Relaxed structures: F-43m BN(100) on I4/mcm Ba3SiO5(001)

8 cells of BN(100) on 1 of Ba3SiO5(001), with [001] along [100]; the film is strained by +0.4% and +0.4% in the plane and −0.1% along its normal. The learned potential PET-MAD placed the film on the substrate, for up to three pairs of terminations. DFT then relaxed up to 6 Å on each side of the interface, with the rest of the substrate held and the rest of the film rigid, and the same atoms of each slab alone.

The interface (B64Ba24N64O40Si8), relaxed in r2SCAN+rVV10:
200
Lattice="7.2517 0 0 0 7.2517 0 0 0 51.84" pbc="T T F"
Ba 6.087 1.927 6.718
Ba 1.157 5.317 6.714
O 7.238 7.24 6.654
O 0.989 2.771 8.33
O 6.267 4.454 8.314
O 4.512 1.065 8.422
O 2.743 6.19 8.408
Si 0.001 3.621 9.316
Si 3.626 7.249 9.293
Ba 0.002 0.002 9.438
Ba 3.626 3.628 9.387
O 2.65 0.859 10.325
O 6.375 2.658 10.326
O 0.876 4.599 10.314
O 4.601 6.378 10.319
O 0 0 12.128
Ba 4.944 1.318 12.128
Ba 1.318 2.308 12.128
O 3.626 3.626 12.128
Ba 5.934 4.944 12.128
Ba 2.308 5.934 12.128
O 2.697 0.929 13.954
O 6.323 2.697 13.954
O 0.929 4.555 13.954
O 4.555 6.323 13.954
Ba 0 0 14.938
Si 3.626 0 14.938
Si 0 3.626 14.938
Ba 3.626 3.626 14.938
O 4.555 0.929 15.922
O 0.929 2.697 15.922
O 6.323 4.555 15.922
O 2.697 6.323 15.922
O 0 0 17.748
Ba 2.308 1.318 17.748
Ba 5.934 2.308 17.748
O 3.626 3.626 17.748
Ba 1.318 4.944 17.748
Ba 4.944 5.934 17.748
O 4.555 0.929 19.575
O 0.929 2.697 19.575
O 6.323 4.555 19.575
O 2.697 6.323 19.575
Ba 0 0 20.558
Si 3.626 0 20.558
Si 0 3.626 20.558
Ba 3.626 3.626 20.558
O 2.697 0.929 21.542
O 6.323 2.697 21.542
O 0.929 4.555 21.542
O 4.555 6.323 21.542
O 0.013 0.019 23.425
Ba 4.948 1.303 23.38
Ba 1.302 2.315 23.415
O 3.624 3.624 23.428
Ba 5.984 4.934 23.375
Ba 2.316 5.962 23.374
O 4.601 6.345 25.089
O 6.338 2.721 25.159
O 0.922 4.573 25.157
O 2.698 0.852 25.259
Ba 3.64 3.676 25.975
Ba 7.247 0.031 26.117
Si 0.009 3.645 26.198
Si 3.701 7.178 26.189
O 1.006 2.664 27.036
O 6.256 4.629 27.039
O 4.632 0.855 27.165
O 2.899 6.148 27.169
Ba 2.587 1.625 28.79
Ba 4.956 5.612 28.95
N 6.184 3.625 30.812
N 2.711 7.195 30.823
O 4.452 1.746 30.866
N 2.549 3.681 30.855
N 6.381 7.051 30.871
B 5.345 2.649 31.52
B 3.605 0.864 31.598
B 6.997 0.633 31.806
B 1.92 2.896 31.827
B 3.342 4.29 31.833
B 6.923 4.259 31.766
B 1.992 6.517 31.779
B 5.594 6.476 31.872
N 6.291 1.732 32.595
N 2.635 1.79 32.618
N 0.797 3.569 32.605
N 4.427 3.585 32.623
N 2.657 5.413 32.621
N 6.269 5.36 32.638
N 0.874 7.204 32.6
N 4.494 7.189 32.635
B 1.753 0.89 33.517
B 5.374 0.867 33.526
B 7.167 2.634 33.511
B 3.558 2.669 33.526
B 1.718 4.499 33.535
B 5.332 4.465 33.526
B 3.589 6.306 33.534
B 7.205 6.277 33.538
N 0.836 1.763 34.427
N 4.465 1.764 34.426
N 2.638 3.584 34.431
N 6.266 3.565 34.42
N 0.838 5.391 34.428
N 4.462 5.388 34.436
N 2.656 7.212 34.422
N 6.29 7.198 34.431
B 3.557 0.857 35.327
B 7.183 0.857 35.327
B 1.744 2.67 35.327
B 5.37 2.67 35.327
B 3.557 4.483 35.327
B 7.183 4.483 35.327
B 1.744 6.296 35.327
B 5.37 6.296 35.327
N 2.651 1.763 36.228
N 6.277 1.763 36.228
N 0.838 3.576 36.228
N 4.464 3.576 36.228
N 2.651 5.389 36.228
N 6.277 5.389 36.228
N 0.838 7.202 36.228
N 4.464 7.202 36.228
B 1.744 0.857 37.129
B 5.37 0.857 37.129
B 3.557 2.67 37.129
B 7.183 2.67 37.129
B 1.744 4.483 37.129
B 5.37 4.483 37.129
B 3.557 6.296 37.129
B 7.183 6.296 37.129
N 0.838 1.763 38.031
N 4.464 1.763 38.031
N 2.651 3.576 38.031
N 6.277 3.576 38.031
N 0.838 5.389 38.031
N 4.464 5.389 38.031
N 2.651 7.202 38.031
N 6.277 7.202 38.031
B 3.557 0.857 38.932
B 7.183 0.857 38.932
B 1.744 2.67 38.932
B 5.37 2.67 38.932
B 3.557 4.483 38.932
B 7.183 4.483 38.932
B 1.744 6.296 38.932
B 5.37 6.296 38.932
N 2.651 1.763 39.833
N 6.277 1.763 39.833
N 0.838 3.576 39.833
N 4.464 3.576 39.833
N 2.651 5.389 39.833
N 6.277 5.389 39.833
N 0.838 7.202 39.833
N 4.464 7.202 39.833
B 1.744 0.857 40.734
B 5.37 0.857 40.734
B 3.557 2.67 40.734
B 7.183 2.67 40.734
B 1.744 4.483 40.734
B 5.37 4.483 40.734
B 3.557 6.296 40.734
B 7.183 6.296 40.734
N 0.837 1.764 41.642
N 4.463 1.764 41.642
N 2.65 3.576 41.632
N 6.276 3.576 41.632
N 0.837 5.39 41.642
N 4.463 5.39 41.642
N 2.65 7.202 41.632
N 6.276 7.202 41.632
B 3.542 0.841 42.52
B 7.168 0.841 42.52
B 1.758 2.685 42.521
B 5.384 2.685 42.521
B 3.542 4.467 42.52
B 7.168 4.467 42.52
B 1.758 6.311 42.521
B 5.384 6.311 42.521
N 2.649 1.764 43.443
N 6.275 1.764 43.443
N 0.837 3.576 43.443
N 4.462 3.576 43.443
N 2.649 5.39 43.443
N 6.275 5.39 43.443
N 0.837 7.202 43.443
N 4.462 7.202 43.443
B 1.539 1.06 44.266
B 5.165 1.06 44.266
B 0.133 2.466 44.265
B 3.759 2.466 44.265
B 1.539 4.686 44.266
B 5.165 4.686 44.266
B 0.133 6.092 44.265
B 3.759 6.092 44.265
N 0.836 1.764 45.217
N 4.462 1.764 45.217
N 0.836 5.389 45.217
N 4.462 5.389 45.217
